Relaxed crystal structures

PdSe2 (Pbca), relaxed in r2SCAN+rVV10:
{"group": "Pbca", "cell": {"a": 5.772, "b": 5.899, "c": 7.708}, "sites": [["Pd", "4a", 0, 0, 0], ["Se", "8c", 0.1116, 0.1186, 0.4063]]}

Pd2Se3 (Pmmn), relaxed in r2SCAN+rVV10:
{"group": "Pmmn", "origin": 2, "cell": {"a": 5.891, "b": 6.439, "c": 6.174}, "sites": [["Pd", "4c", 0, 0, 0], ["Se", "4f", 0.0446, 0.25, 0.2943], ["Se", "2b", 0.25, 0.75, 0.1986]]}

PdSe2 (C2/m), relaxed in r2SCAN+rVV10:
{"group": "C2/m", "cell": {"a": 7.276, "b": 5.816, "c": 6.713, "beta": 105.88}, "sites": [["Pd", "4e", 0.25, 0.25, 0], ["Se", "8j", 0.0649, 0.2059, 0.2571]]}

PdSe4 (P-1), relaxed in r2SCAN+rVV10:
{"group": "P-1", "cell": {"a": 4.876, "b": 6.68, "c": 8.402, "alpha": 81.84, "beta": 107.22, "gamma": 93.16}, "sites": [["Pd", "1a", 0, 0, 0], ["Pd", "1e", 0.5, 0.5, 0], ["Se", "2i", 0.3888, 0.2069, 0.1787], ["Se", "2i", 0.1967, 0.6569, 0.1388], ["Se", "2i", 0.7907, -0.0108, 0.2756], ["Se", "2i", 0.5367, 0.7323, 0.3957]]}

PdSe5 (P-1), relaxed in r2SCAN+rVV10:
{"group": "P-1", "cell": {"a": 4.146, "b": 6.815, "c": 11.033, "alpha": 108.16, "beta": 95.08, "gamma": 89.8}, "sites": [["Pd", "1a", 0, 0, 0], ["Pd", "1e", 0.5, 0.5, 0], ["Se", "2i", 0.108, 0.3727, 0.1198], ["Se", "2i", 0.4409, 0.8715, 0.1194], ["Se", "2i", 0.4185, 0.3559, 0.31], ["Se", "2i", 0.1256, 0.8665, 0.2973], ["Se", "2i", 0.5108, 0.2728, 0.5843]]}

TaSe4 (C2/m), relaxed in r2SCAN+rVV10:
{"group": "C2/m", "cell": {"a": 7.225, "b": 12.546, "c": 7.176, "beta": 129.24}, "sites": [["Ta", "4g", 0, 0.1151, 0], ["Se", "4i", 0.239, 0, 0.3943], ["Se", "4i", 0.8196, 0, 0.1509], ["Se", "8j", 0.8912, 0.2758, 0.2121]]}

PdSe2 (C2/c), relaxed in r2SCAN+rVV10:
{"group": "I2/a", "cell": {"a": 6.671, "b": 4.089, "c": 8.993, "beta": 92.75}, "sites": [["Pd", "4d", 0.25, 0.25, 0.25], ["Se", "8f", 0.9455, 0.3291, 0.392]]}

PdSe2 (Pbca), relaxed in optB88-vdW:
{"group": "Pbca", "cell": {"a": 5.876, "b": 5.991, "c": 7.573}, "sites": [["Pd", "4a", 0, 0, 0], ["Se", "8c", 0.1122, 0.1186, 0.4026]]}
